Relaxed structures from a DFT study of the reaction Si-O + H2 → Si-H + H-O of one molecule with one Si-O bond in fluorosilicate glass (SiOF) with 7% F (modelled as Si36F8O68)

They can include metastable forms, forms that only their symmetry keeps from distorting, and reference structures, such as a clean host or a free molecule. Many lattices were held, and may come from another functional. Learned potentials proposed many of the starting structures, and made any amorphous part.

A cell of the film with the gas or its products, at a minimum along the reaction's path (8 F, 2 H, 68 O and 36 Si atoms), relaxed in r2SCAN+rVV10:
114
Lattice="12.0532 0.0236 -0.2607 0.0233 12.0602 -0.1696 -0.2632 -0.1715 11.6149" pbc="T T T"
Si 4.111 11.345 -0.069
O 10.899 2.646 0.095
O 3.235 7.378 0.059
O 8.965 0.898 0.442
O 11.1 8.553 0.458
O 5.61 11.12 0.522
O 7.107 7.239 0.646
O 3.537 2.625 0.912
Si 4.697 3.755 1.083
O 3.163 0.07 1.167
Si 9.896 1.984 1.195
O 4.011 5.181 1.261
Si 3.373 6.635 1.477
Si 2.964 1.481 1.912
O 8.884 3.057 1.851
Si 10.693 8.475 2.016
Si 6.103 11.303 2.041
O 1.881 6.57 2.069
Si 7.877 7.098 2.061
O 1.411 1.691 2.247
O 8.406 5.583 2.2
O 9.133 8.103 2.158
F 7.472 10.542 2.224
O 10.831 1.325 2.318
O 5.556 3.348 2.41
O 4.327 7.398 2.544
O 6.297 0.798 2.576
O 11.578 7.323 2.732
O 10.998 9.929 2.656
Si 8.913 4.257 2.929
O 4.95 10.66 2.954
Si 0.224 1.385 3.295
O 3.862 1.546 3.283
Si 5.431 1.982 3.282
O 6.847 7.384 3.269
O 10.425 4.418 3.446
Si 0.955 6.652 3.377
Si 5.333 7.379 3.814
O 0.461 11.987 3.782
O 0.825 5.143 3.934
Si 11.522 10.786 3.921
O 7.988 3.91 4.213
O 2.738 9.876 4.233
Si 11.777 4.15 4.267
Si 4.333 10.118 4.327
O 0.195 2.59 4.379
O 1.645 7.537 4.54
O 5.054 8.714 4.685
O 10.252 11.424 4.684
O 6.052 2.221 4.755
O 5.079 6.131 4.827
O 8.613 1.45 4.958
Si 7.561 2.666 5.134
Si 1.711 9.024 5.168
O 0.283 9.766 5.154
F 7.457 10.116 5.525
O 4.601 11.199 5.484
Si 9.613 0.496 5.799
O 11.566 4.508 5.832
F 11.376 7.098 6.049
F 10.758 1.4 6.41
Si 4.806 5.938 6.412
O 3.701 4.752 6.648
F 7.575 3.087 6.656
O 2.202 8.938 6.702
Si 11.897 5.782 6.763
O 8.856 11.859 6.849
Si 7.678 10.769 6.954
O 4.205 7.274 7.076
Si 4.772 11.232 7.082
O 6.169 5.575 7.183
O 1.43 5.946 7.273
O 6.332 11.54 7.399
Si 3.423 8.537 7.681
O 3.795 0.335 7.82
Si 2.54 4.877 7.764
O 4.43 9.804 7.757
H 11.78 10.841 7.906
O 8.08 9.586 7.974
O 1.748 3.51 8.097
H -0.077 11.534 8.106
O 8.536 5.594 8.235
O 11.173 5.608 8.173
Si 6.967 5.367 8.565
F 3.245 5.365 9.103
Si 9.879 5.571 9.123
O 11.73 2.487 9.236
O 6.687 3.896 9.164
O 2.919 8.194 9.174
Si 3.62 1.02 9.269
O 4.532 2.355 9.317
Si 1.248 2.769 9.448
Si 8.452 9.796 9.543
O 2.074 1.399 9.558
O 9.281 1.624 9.644
O 6.568 6.443 9.696
O 10.019 9.475 9.799
O 8.088 11.33 9.853
O 9.882 4.216 9.981
Si 10.396 2.699 10.12
Si 5.875 2.856 10.075
O 9.954 6.836 10.128
F 0.155 8.104 10.166
O 4.072 -0.045 10.374
O 6.775 1.555 10.409
Si 8.186 0.787 10.516
Si 10.742 8.203 10.491
O 7.63 8.779 10.465
F 1.559 3.736 10.669
Si 3.497 8.347 10.676
O 5.104 8.312 10.675
Si 6.547 7.631 10.778
O 3.077 9.799 11.247
O 5.428 3.599 11.437

A cell of the film with the gas or its products, at a minimum along the reaction's path (8 F, 2 H, 68 O and 36 Si atoms), relaxed in r2SCAN+rVV10:
114
Lattice="12.0532 0.0236 -0.2607 0.0233 12.0602 -0.1696 -0.2632 -0.1715 11.6149" pbc="T T T"
O 5.589 3.574 -0.16
Si 4.132 11.405 -0.194
O 2.975 7.521 0.136
O 7.311 6.829 0.525
O 11.286 8.474 0.485
O 5.593 11.167 0.482
O 10.361 3.005 0.55
O 8.674 0.969 0.663
O 3.259 2.773 0.924
O 3.137 0.161 0.982
Si 4.544 3.777 1.035
O 4.042 5.289 1.008
Si 3.288 6.636 1.449
Si 9.536 2.016 1.538
Si 2.783 1.495 1.817
Si 7.899 6.982 2.029
O 9.205 7.915 2.009
Si 10.751 8.345 2.001
Si 5.968 11.372 2.03
O 1.868 6.312 2.127
O 1.212 1.522 2.159
F 7.327 10.64 2.347
O 10.63 1.254 2.443
O 8.509 2.901 2.407
O 5.311 3.421 2.433
O 6.108 0.877 2.544
O 4.236 7.377 2.534
O 8.217 5.521 2.639
O 10.962 9.784 2.703
O 11.583 7.189 2.758
O 4.74 10.742 2.867
O 6.799 7.692 2.962
O 3.653 1.555 3.215
Si 0.085 1.279 3.294
Si 5.218 2.027 3.262
Si 8.727 4.189 3.365
Si 0.949 6.524 3.429
O 10.302 4.307 3.674
Si 5.375 7.511 3.676
O 0.34 11.891 3.802
Si 11.441 10.667 3.966
O 0.744 5.06 4.076
Si 4.257 10.187 4.293
O 0.173 2.495 4.363
Si 11.718 4.024 4.383
O 2.67 9.918 4.371
O 1.689 7.51 4.471
O 5.032 8.805 4.574
O 7.913 3.847 4.729
O 5.448 6.283 4.724
O 10.125 11.291 4.675
O 5.806 2.231 4.752
O 8.267 1.203 5.044
Si 1.674 8.944 5.218
O 0.23 9.677 5.22
Si 7.298 2.478 5.329
O 4.652 11.26 5.425
F 7.417 9.881 5.722
Si 9.427 0.341 5.782
F 11.686 6.896 5.937
O 11.578 4.293 5.976
F 10.534 1.372 6.252
O 3.968 4.835 6.25
Si 5.071 6.024 6.272
H 2.916 2.446 6.626
O 2.175 8.72 6.741
F 7.166 2.63 6.897
O 8.856 11.676 6.923
Si 0.009 5.581 7.049
O 4.407 7.305 6.99
Si 4.75 11.246 7.033
O 6.364 5.561 7.116
Si 7.628 10.645 7.097
O 2.396 3.011 7.213
O 1.605 5.565 7.24
Si 2.856 4.557 7.385
O 6.3 11.502 7.433
O 3.765 0.376 7.712
Si 3.489 8.448 7.652
O 4.333 9.831 7.687
H 0.075 2.032 8.102
O 11.28 5.735 8.164
O 7.955 9.531 8.209
O 8.659 5.46 8.333
Si 7.06 5.396 8.56
F 3.556 4.898 8.772
Si 3.634 1.066 9.172
O 4.583 2.367 9.167
Si 10.042 5.513 9.155
O 3.119 8.029 9.168
Si 0.81 2.305 9.329
O 6.664 4.008 9.278
F 1.221 3.853 9.395
O 2.107 1.386 9.542
O 6.636 6.62 9.52
Si 8.39 9.769 9.758
O 10.231 4.125 9.927
O 9.952 9.405 9.947
O 9.368 1.595 9.963
Si 5.856 2.851 10.038
O 8.114 11.324 10.043
F 0.154 8.158 10.077
O 10.043 6.755 10.199
O 4.161 0.005 10.257
O 6.785 1.56 10.306
Si 10.795 8.153 10.524
O -0.149 2.103 10.622
Si 10.405 2.679 10.586
Si 8.144 0.794 10.671
Si 3.506 8.299 10.718
O 7.536 8.812 10.723
Si 6.577 7.517 10.849
O 5.072 8.044 11.008
O 3.161 9.839 11.067

A cell of the film after the reaction (8 F, 2 H, 68 O and 36 Si atoms), relaxed in r2SCAN+rVV10:
114
Lattice="12.0532 0.0236 -0.2607 0.0233 12.0602 -0.1696 -0.2632 -0.1715 11.6149" pbc="T T T"
O 5.601 3.595 -0.155
Si 4.131 11.397 -0.193
O 2.965 7.514 0.131
O 7.315 6.822 0.515
O 11.288 8.453 0.483
O 5.592 11.159 0.483
O 10.356 3.006 0.552
O 8.673 0.965 0.663
O 3.274 2.764 0.919
O 3.134 0.153 0.981
Si 4.549 3.779 1.038
O 4.035 5.287 1.016
Si 3.28 6.636 1.448
Si 9.535 2.012 1.538
Si 2.79 1.491 1.815
Si 7.898 6.977 2.021
O 9.202 7.914 2.006
Si 10.749 8.34 1.999
Si 5.973 11.372 2.029
O 1.858 6.315 2.124
O 1.219 1.529 2.159
F 7.331 10.639 2.347
O 10.634 1.25 2.436
O 8.511 2.895 2.413
O 5.316 3.421 2.436
O 6.116 0.878 2.536
O 4.226 7.383 2.53
O 8.217 5.517 2.633
O 10.961 9.784 2.692
O 11.577 7.189 2.767
O 6.793 7.687 2.949
O 4.744 10.752 2.872
O 3.661 1.55 3.212
Si 0.088 1.277 3.288
Si 5.224 2.025 3.26
Si 8.726 4.187 3.365
Si 0.944 6.522 3.429
O 10.3 4.307 3.676
Si 5.37 7.513 3.667
O 0.345 11.887 3.791
Si 11.443 10.665 3.956
O 0.743 5.055 4.071
Si 4.255 10.187 4.291
O 0.167 2.489 4.363
Si 11.718 4.021 4.381
O 2.668 9.909 4.354
O 1.687 7.502 4.476
O 5.035 8.807 4.568
O 7.91 3.849 4.729
O 5.443 6.285 4.716
O 10.13 11.293 4.667
O 5.813 2.221 4.751
O 8.282 1.209 5.046
Si 1.675 8.941 5.211
O 0.23 9.673 5.21
Si 7.304 2.478 5.33
O 4.635 11.255 5.432
F 7.414 9.867 5.721
Si 9.435 0.338 5.784
F 11.689 6.893 5.949
O 11.584 4.29 5.974
O 3.964 4.84 6.241
F 10.546 1.357 6.269
Si 5.068 6.028 6.264
H 2.937 2.444 6.661
O 2.177 8.727 6.734
F 7.167 2.628 6.897
O 8.855 11.664 6.915
O 4.406 7.31 6.984
Si 4.746 11.246 7.038
Si 0.013 5.575 7.055
O 6.36 5.561 7.106
Si 7.627 10.636 7.093
O 2.413 3.016 7.238
O 1.607 5.561 7.256
Si 2.868 4.565 7.391
O 6.301 11.495 7.426
O 3.771 0.384 7.718
Si 3.487 8.451 7.65
O 4.329 9.835 7.7
H 0.094 2.12 8.107
O 11.284 5.715 8.171
O 7.957 9.528 8.21
O 8.658 5.451 8.315
Si 7.059 5.394 8.549
F 3.585 4.921 8.766
Si 3.629 1.066 9.182
O 4.569 2.373 9.188
Si 10.034 5.512 9.15
O 3.109 8.025 9.163
Si 0.823 2.334 9.347
O 6.66 4.007 9.267
O 2.097 1.377 9.543
F 1.277 3.867 9.466
O 6.647 6.619 9.51
Si 8.379 9.773 9.761
O 10.213 4.133 9.938
O 9.361 1.599 9.964
Si 5.853 2.859 10.043
O 9.941 9.416 9.969
O 8.099 11.329 10.038
F 0.14 8.166 10.065
O 10.026 6.766 10.18
O 4.159 -0.002 10.258
O 6.777 1.566 10.314
Si 10.786 8.155 10.521
O -0.157 2.115 10.62
Si 10.396 2.684 10.587
Si 8.137 0.797 10.672
Si 3.501 8.29 10.713
O 7.518 8.818 10.721
Si 6.574 7.511 10.842
O 5.064 8.021 11.001
O 3.164 9.83 11.066

A cell of the film with the gas or its products, at a minimum along the reaction's path (8 F, 2 H, 68 O and 36 Si atoms), relaxed in r2SCAN+rVV10:
114
Lattice="12.0532 0.0236 -0.2607 0.0233 12.0602 -0.1696 -0.2632 -0.1715 11.6149" pbc="T T T"
O 5.712 3.74 -0.135
Si 4.094 11.331 -0.019
O 10.872 2.647 0.12
O 3.25 7.357 0.092
O 8.941 0.89 0.458
O 11.104 8.536 0.484
O 5.597 11.106 0.562
O 7.095 7.247 0.68
O 3.553 2.612 0.961
Si 4.72 3.736 1.126
O 3.148 0.056 1.219
Si 9.885 1.96 1.217
O 4.046 5.168 1.301
Si 3.394 6.617 1.513
O 8.889 3.018 1.919
Si 2.974 1.473 1.962
Si 10.701 8.448 2.042
O 1.906 6.54 2.112
Si 7.87 7.078 2.087
Si 6.111 11.277 2.075
O 8.359 5.545 2.2
O 9.146 8.057 2.188
F 7.473 10.501 2.238
O 10.841 1.266 2.299
O 1.427 1.705 2.308
O 5.582 3.324 2.45
O 6.325 0.769 2.615
O 4.341 7.394 2.576
O 10.998 9.903 2.684
O 11.599 7.303 2.752
Si 8.9 4.249 2.96
O 4.96 10.642 2.995
Si 0.212 1.367 3.313
O 3.891 1.524 3.321
Si 5.462 1.955 3.318
O 6.857 7.37 3.309
Si 0.969 6.629 3.412
O 10.409 4.473 3.462
O 0.461 11.972 3.802
Si 5.341 7.366 3.85
Si 11.525 10.768 3.941
O 0.827 5.119 3.967
O 7.992 3.909 4.259
Si 11.748 4.151 4.285
O 2.744 9.852 4.264
O 0.108 2.577 4.387
Si 4.338 10.1 4.365
O 1.647 7.517 4.58
O 5.062 8.699 4.726
O 10.253 11.409 4.698
O 6.082 2.188 4.793
O 5.075 6.114 4.856
O 8.659 1.466 5.011
Si 7.582 2.66 5.18
Si 1.714 9.008 5.202
O 0.288 9.756 5.181
F 7.479 10.093 5.539
O 4.597 11.182 5.524
H 2.673 1.498 5.628
Si 9.64 0.479 5.834
O 11.544 4.497 5.854
H 2.016 1.556 5.974
F 11.362 7.089 6.065
Si 4.791 5.92 6.439
F 10.809 1.338 6.463
F 7.579 3.081 6.701
O 3.684 4.736 6.671
O 2.204 8.935 6.738
Si 11.88 5.773 6.783
O 8.875 11.832 6.873
Si 7.697 10.74 6.971
O 4.187 7.253 7.104
Si 4.789 11.206 7.12
O 6.15 5.559 7.216
O 1.412 5.934 7.296
O 6.352 11.51 7.418
Si 3.422 8.523 7.716
Si 2.522 4.865 7.788
O 4.447 9.776 7.79
O 3.825 0.307 7.875
O 8.097 9.557 7.991
O 1.729 3.503 8.128
O 11.15 5.602 8.19
O 8.513 5.599 8.269
Si 6.947 5.358 8.601
F 3.231 5.355 9.125
Si 9.862 5.563 9.146
O 6.674 3.883 9.193
O 2.919 8.187 9.211
Si 3.614 1.003 9.31
O 11.722 2.477 9.272
O 4.511 2.349 9.364
Si 1.241 2.75 9.477
O 2.061 1.374 9.567
Si 8.461 9.772 9.562
O 9.277 1.604 9.661
O 6.538 6.428 9.735
O 10.027 9.456 9.824
O 8.092 11.307 9.869
O 9.858 4.2 9.992
Si 10.381 2.688 10.142
Si 5.868 2.837 10.103
O 9.949 6.819 10.16
F 0.157 8.071 10.195
O 4.051 -0.052 10.429
O 6.764 1.526 10.405
Si 8.178 0.766 10.527
Si 10.744 8.182 10.517
O 7.635 8.756 10.479
F 1.57 3.704 10.704
Si 3.495 8.339 10.714
O 5.104 8.325 10.706
Si 6.537 7.626 10.806
O 3.061 9.784 11.295

A cell of the film with the gas or its products, at a minimum along the reaction's path (8 F, 2 H, 68 O and 36 Si atoms), relaxed in r2SCAN+rVV10:
114
Lattice="12.0532 0.0236 -0.2607 0.0233 12.0602 -0.1696 -0.2632 -0.1715 11.6149" pbc="T T T"
Si 3.963 11.404 -0.073
O 10.514 2.789 0.013
O 5.874 3.595 -0.026
O 3.191 7.352 0.114
O 11.334 8.388 0.404
O 5.51 11.321 0.428
O 8.797 0.866 0.471
O 7.228 7.065 0.546
O 3.624 2.759 1.108
O 3.087 0.187 1.177
Si 9.775 1.946 1.185
Si 4.888 3.769 1.226
O 4.364 5.277 1.267
Si 3.519 6.621 1.519
Si 10.864 8.325 1.946
Si 6.062 11.325 1.939
Si 3.032 1.558 2.024
Si 7.97 7.01 1.974
O 9.316 7.892 2.006
F 7.363 10.434 2
O 10.931 1.26 2.072
O 8.854 2.902 2.1
O 2.095 6.298 2.199
O 8.307 5.46 2.252
O 1.522 1.808 2.471
O 4.412 7.511 2.54
O 6.405 0.758 2.601
O 5.7 3.348 2.575
O 11.073 9.793 2.594
O 11.772 7.223 2.71
O 4.883 10.711 2.849
Si 8.922 4.215 3.035
O 6.983 7.54 3.129
Si 0.201 1.347 3.253
O 4.002 1.504 3.352
Si 5.576 1.931 3.369
O 10.465 4.524 3.393
Si 1.104 6.529 3.443
Si 5.503 7.523 3.749
O 0.449 11.924 3.687
Si 11.571 10.684 3.848
O 0.898 5.053 4.105
Si 11.729 4.098 4.293
O 2.823 9.863 4.334
Si 4.402 10.192 4.291
O -0.023 2.501 4.377
O 8.121 3.925 4.414
O 1.819 7.474 4.548
O 5.236 8.852 4.622
O 10.289 11.316 4.605
O 6.239 2.11 4.833
O 5.351 6.297 4.789
O 8.841 1.471 5.024
O 0.35 9.685 5.093
Si 1.786 8.962 5.203
Si 7.719 2.615 5.256
H 2.904 5.113 5.413
O 4.716 11.299 5.414
F 7.605 10.094 5.452
Si 9.782 0.402 5.789
F 11.66 6.982 5.841
O 11.459 4.388 5.865
O 3.559 4.963 6.107
Si 4.786 6.016 6.284
F 11.027 1.146 6.412
F 7.699 2.963 6.795
Si 11.799 5.695 6.758
O 2.186 8.853 6.767
O 8.994 11.792 6.833
Si 7.801 10.718 6.894
O 4.323 7.371 7.023
Si 4.879 11.288 7.018
O 5.901 5.326 7.212
O 6.454 11.48 7.344
H 2.458 3.322 7.447
O 1.252 5.609 7.577
Si 3.484 8.562 7.698
O 4.403 9.898 7.691
O 4.001 0.463 7.755
O 10.742 5.842 7.926
O 8.192 9.536 7.908
Si 2.194 4.486 8.28
O 8.182 5.741 8.389
Si 6.655 5.267 8.633
F 3.49 5.212 8.847
Si 9.635 5.565 9.043
O 1.926 1.371 9.116
Si 3.503 1.021 9.176
O 6.575 3.758 9.211
O 3.082 8.216 9.228
O 11.497 2.175 9.282
O 4.328 2.365 9.541
Si 8.428 9.624 9.511
O 9.04 1.451 9.612
O 1.404 3.928 9.604
O 9.713 4.066 9.585
O 6.066 6.3 9.735
Si 0.981 2.402 9.909
O 9.972 9.293 9.865
Si 10.119 2.582 10.011
F 0.09 7.886 9.969
O 8.007 11.111 9.975
Si 5.79 2.718 10.153
O 9.92 6.638 10.231
O 7.547 8.494 10.206
O 3.727 -0.119 10.277
O 6.573 1.311 10.345
Si 8.012 0.605 10.543
Si 10.757 8.01 10.463
Si 6.433 7.49 10.764
Si 3.501 8.364 10.787
O 5.103 8.363 10.964
O 3.004 9.788 11.377
F 1.107 2.131 11.463

A cell of the film after the reaction (8 F, 2 H, 68 O and 36 Si atoms), relaxed in r2SCAN+rVV10:
114
Lattice="12.0532 0.0236 -0.2607 0.0233 12.0602 -0.1696 -0.2632 -0.1715 11.6149" pbc="T T T"
Si 3.97 11.406 -0.071
O 10.505 2.791 0.013
O 5.882 3.591 -0.015
O 3.185 7.357 0.121
O 11.325 8.396 0.402
O 5.517 11.314 0.431
O 8.797 0.86 0.466
O 7.23 7.06 0.548
O 3.628 2.763 1.115
O 3.097 0.189 1.181
Si 9.768 1.943 1.184
Si 4.892 3.772 1.233
O 4.372 5.281 1.264
Si 3.52 6.62 1.522
Si 10.863 8.322 1.946
Si 6.066 11.329 1.943
Si 3.033 1.56 2.028
Si 7.967 7.005 1.978
O 9.318 7.88 2.012
F 7.373 10.446 2.012
O 10.925 1.263 2.073
O 8.839 2.894 2.095
O 2.1 6.285 2.203
O 8.293 5.454 2.261
O 1.518 1.803 2.465
O 4.41 7.51 2.546
O 6.399 0.766 2.599
O 5.698 3.355 2.587
O 11.072 9.789 2.598
O 11.778 7.222 2.703
O 4.889 10.712 2.854
Si 8.916 4.206 3.032
O 6.981 7.545 3.13
Si 0.198 1.347 3.252
O 3.997 1.509 3.361
Si 5.571 1.935 3.375
O 10.465 4.515 3.369
Si 1.106 6.526 3.443
O 0.443 11.924 3.688
Si 5.503 7.524 3.753
Si 11.571 10.679 3.851
O 0.891 5.054 4.111
Si 11.719 4.097 4.286
O 2.825 9.863 4.33
Si 4.403 10.193 4.293
O -0.023 2.501 4.377
O 8.132 3.913 4.421
O 1.823 7.471 4.547
O 5.235 8.853 4.628
O 10.29 11.304 4.614
O 6.237 2.111 4.839
O 5.356 6.298 4.795
O 8.832 1.451 5.027
O 0.355 9.682 5.094
Si 1.791 8.959 5.202
Si 7.72 2.605 5.261
H 2.899 5.141 5.429
O 4.712 11.3 5.419
F 7.604 10.091 5.45
Si 9.78 0.391 5.795
F 11.645 6.989 5.818
O 11.426 4.394 5.852
O 3.557 4.978 6.117
Si 4.793 6.022 6.292
F 11.021 1.147 6.411
Si 11.787 5.702 6.737
F 7.705 2.954 6.801
O 2.195 8.847 6.764
O 8.999 11.779 6.842
Si 7.799 10.711 6.896
O 4.343 7.38 7.034
Si 4.88 11.292 7.022
O 5.906 5.32 7.215
O 6.456 11.48 7.342
H 2.46 3.316 7.424
O 1.248 5.606 7.532
Si 3.49 8.565 7.703
O 4.4 9.907 7.701
O 4.009 0.472 7.76
O 10.746 5.865 7.917
O 8.18 9.523 7.908
Si 2.185 4.485 8.246
O 8.19 5.731 8.389
Si 6.662 5.263 8.635
F 3.471 5.211 8.837
Si 9.647 5.566 9.038
O 1.931 1.374 9.119
Si 3.508 1.028 9.181
O 6.581 3.757 9.221
O 3.083 8.217 9.231
O 11.496 2.139 9.294
O 4.327 2.375 9.549
Si 8.427 9.622 9.508
O 9.027 1.463 9.608
O 1.37 3.932 9.557
O 9.747 4.066 9.572
O 6.075 6.302 9.733
Si 0.978 2.406 9.899
O 9.973 9.29 9.853
Si 10.121 2.578 10.01
F 0.096 7.891 9.974
O 8.011 11.112 9.963
Si 5.791 2.718 10.16
O 9.924 6.637 10.229
O 7.548 8.499 10.218
O 3.734 -0.112 10.282
O 6.566 1.306 10.346
Si 8.009 0.604 10.539
Si 10.757 8.012 10.46
Si 6.435 7.488 10.768
Si 3.5 8.364 10.791
O 5.102 8.355 10.971
O 3.008 9.792 11.377
F 1.123 2.177 11.457

A cell of the film with the gas or its products, at a minimum along the reaction's path (8 F, 2 H, 68 O and 36 Si atoms), relaxed in r2SCAN+rVV10:
114
Lattice="12.0532 0.0236 -0.2607 0.0233 12.0602 -0.1696 -0.2632 -0.1715 11.6149" pbc="T T T"
O 5.706 3.638 -0.169
Si 4.094 11.239 -0.089
O 10.91 2.527 0.11
O 3.262 7.265 0.083
O 11.077 8.503 0.447
O 8.97 0.787 0.45
O 5.59 11.034 0.517
O 7.095 7.151 0.679
O 3.53 2.531 0.928
O 3.141 12.035 0.943
Si 4.719 3.63 1.095
Si 9.899 1.873 1.207
O 4.078 5.076 1.271
Si 3.406 6.513 1.498
Si 2.958 1.365 1.902
O 8.887 2.949 1.856
Si 10.694 8.389 2.007
Si 6.096 11.156 2.036
O 1.915 6.421 2.09
Si 7.878 6.996 2.084
O 8.384 5.47 2.215
O 9.144 7.987 2.17
F 7.443 10.35 2.188
O 10.831 1.216 2.333
O 1.416 1.595 2.275
O 5.581 3.179 2.406
O 6.341 0.633 2.612
O 4.342 7.282 2.576
O 11.601 7.236 2.688
O 10.994 9.835 2.666
Si 8.88 4.14 2.945
O 4.929 10.518 2.938
Si 0.222 1.283 3.314
O 3.885 1.357 3.254
Si 5.445 1.816 3.28
O 6.864 7.29 3.304
Si 0.954 6.542 3.37
O 10.374 4.303 3.506
H 2.915 3.963 3.846
Si 5.349 7.276 3.845
O 0.461 11.887 3.805
O 0.764 5.044 3.932
Si 11.52 10.684 3.935
H 3.614 4.168 3.997
O 7.933 3.78 4.208
O 2.73 9.749 4.245
Si 11.743 4.045 4.294
Si 4.323 10.003 4.326
O 0.18 2.491 4.396
O 1.628 7.419 4.547
O 5.056 8.612 4.709
O 10.247 11.32 4.694
O 6.032 2.067 4.766
O 5.108 6.03 4.864
O 8.61 1.346 4.991
Si 7.532 2.542 5.147
Si 1.699 8.903 5.18
O 0.277 9.658 5.166
F 7.449 10.005 5.524
O 4.593 11.103 5.466
Si 9.608 0.383 5.821
O 11.571 4.399 5.864
F 11.378 6.988 6.08
F 10.758 1.272 6.443
Si 4.831 5.846 6.45
F 7.53 2.979 6.664
O 3.733 4.658 6.698
O 2.189 8.809 6.714
O 8.855 11.728 6.865
Si 7.659 10.654 6.957
Si -0.142 5.651 7.05
O 4.227 7.185 7.1
Si 4.758 11.143 7.066
O 6.196 5.49 7.217
O 1.446 5.841 7.284
O 6.319 11.442 7.385
Si 3.419 8.438 7.693
O 3.787 0.256 7.795
Si 2.554 4.779 7.795
O 4.403 9.723 7.751
O 8.034 9.467 7.982
O 1.761 3.411 8.117
O 11.201 5.497 8.207
O 8.562 5.478 8.256
Si 6.994 5.259 8.594
F 3.239 5.271 9.143
Si 9.902 5.461 9.15
O 11.737 2.38 9.246
O 6.703 3.783 9.177
O 2.924 8.085 9.187
Si 3.622 0.915 9.258
O 4.542 2.243 9.32
Si 1.254 2.665 9.463
Si 8.449 9.681 9.54
O 2.081 1.294 9.568
O 9.291 1.516 9.655
O 6.605 6.325 9.736
O 10.022 9.357 9.752
O 8.102 11.218 9.854
O 9.896 4.108 10.011
Si 10.407 2.588 10.136
Si 5.887 2.737 10.079
O 9.97 6.727 10.151
F 0.166 8.002 10.182
O 4.092 11.883 10.17
O 6.782 1.432 10.405
Si 8.197 0.673 10.521
Si 10.745 8.108 10.484
O 7.648 8.672 10.49
F 1.56 3.626 10.69
Si 3.508 8.231 10.687
O 5.117 8.205 10.667
Si 6.559 7.527 10.801
O 3.077 9.68 11.254

A cell of the film after the reaction (8 F, 2 H, 68 O and 36 Si atoms), relaxed in r2SCAN+rVV10:
114
Lattice="12.0532 0.0236 -0.2607 0.0233 12.0602 -0.1696 -0.2632 -0.1715 11.6149" pbc="T T T"
O 3.273 10 -0.133
O 10.654 2.636 0.128
O 3.519 7.378 0.144
O 5.69 3.138 0.194
O 2.591 0.461 0.313
O 8.806 0.797 0.426
O 10.999 8.501 0.488
O 5.12 11.808 0.613
O 7.113 7.423 0.785
Si 9.679 1.901 1.204
O 4.2 5.065 1.195
Si 4.747 3.57 1.428
Si 3.553 6.508 1.507
O 3.477 2.593 1.562
Si 2.538 1.311 1.688
F 7.28 10.924 1.71
O 8.664 2.951 1.9
O 1.01 1.744 1.954
O 8.409 5.529 2.025
O 2.03 6.453 2.048
Si 5.844 11.518 2.019
Si 7.907 7.06 2.143
Si 10.731 8.395 2.069
O 10.579 1.223 2.354
O 9.191 8.014 2.352
O 4.437 7.153 2.7
O 11.715 7.265 2.676
O 11.04 9.85 2.702
O 5.586 3.407 2.818
Si 8.991 4.256 2.796
O 5.045 10.349 2.794
O 3.08 0.399 2.921
O 10.599 4.366 2.95
O 6.008 0.804 3.039
Si 0.029 1.358 3.168
H 2.466 11.889 3.211
Si 1.085 6.597 3.346
O 6.94 7.15 3.432
O 0.483 11.965 3.602
Si 5.553 2.134 3.861
O 0.908 5.102 3.95
Si 11.613 10.756 3.9
Si 5.424 7.188 3.979
Si 11.753 4.12 4.053
O 0.123 2.531 4.288
O 8.396 4.104 4.293
O 2.892 9.853 4.314
Si 4.509 9.99 4.26
H 4.244 2.024 4.493
O 1.75 7.521 4.499
O 5.156 8.59 4.745
O 10.414 11.463 4.705
O 6.627 2.351 5.062
O 5.139 6.014 5.075
O 0.438 9.795 5.132
O 9.208 1.744 5.24
Si 1.829 8.98 5.194
Si 8.099 2.917 5.339
O 4.921 11.162 5.285
F 7.779 10.094 5.396
O 11.247 4.49 5.551
F 11.114 7.085 5.683
Si 9.965 0.512 5.952
Si 11.524 5.78 6.487
Si 4.704 5.859 6.635
F 11.246 1.08 6.686
F 8.17 3.498 6.81
O 3.427 4.845 6.781
O 2.244 8.841 6.75
Si 7.925 10.698 6.854
Si 5.01 11.225 6.893
O 9.064 11.835 6.869
O 1.037 5.917 7.103
O 4.285 7.281 7.247
O 6.56 11.424 7.29
O 4.126 0.439 7.537
O 5.918 5.298 7.53
O 4.496 9.861 7.579
Si 3.51 8.596 7.739
Si 2.155 4.969 7.773
O 10.66 5.686 7.813
O 8.289 9.481 7.845
O 1.435 3.58 8.157
O 8.214 5.694 8.703
Si 3.643 0.882 9.007
O 2.064 1.21 9.004
Si 6.681 5.276 8.952
Si 9.746 5.486 9.114
F 2.67 5.617 9.127
O 3.089 8.397 9.287
O 11.775 2.203 9.439
Si 1.245 2.536 9.38
Si 8.576 9.573 9.441
O 4.434 2.214 9.481
O 9.274 1.417 9.635
O 6.562 3.801 9.592
O 9.927 4.016 9.713
O 10.132 9.217 9.708
O 3.945 11.679 9.806
O 8.191 11.077 9.871
O 6.096 6.365 10.005
Si 10.353 2.528 10.12
O 6.72 1.245 10.243
O 10.193 6.581 10.219
O 7.73 8.472 10.245
Si 5.794 2.57 10.291
F 0.31 7.975 10.379
Si 8.161 0.562 10.466
Si 10.839 8.023 10.54
F 1.85 3.212 10.687
Si 3.606 8.473 10.823
O 5.22 8.659 10.847
Si 6.49 7.671 10.882
Si 3.542 11.342 11.331
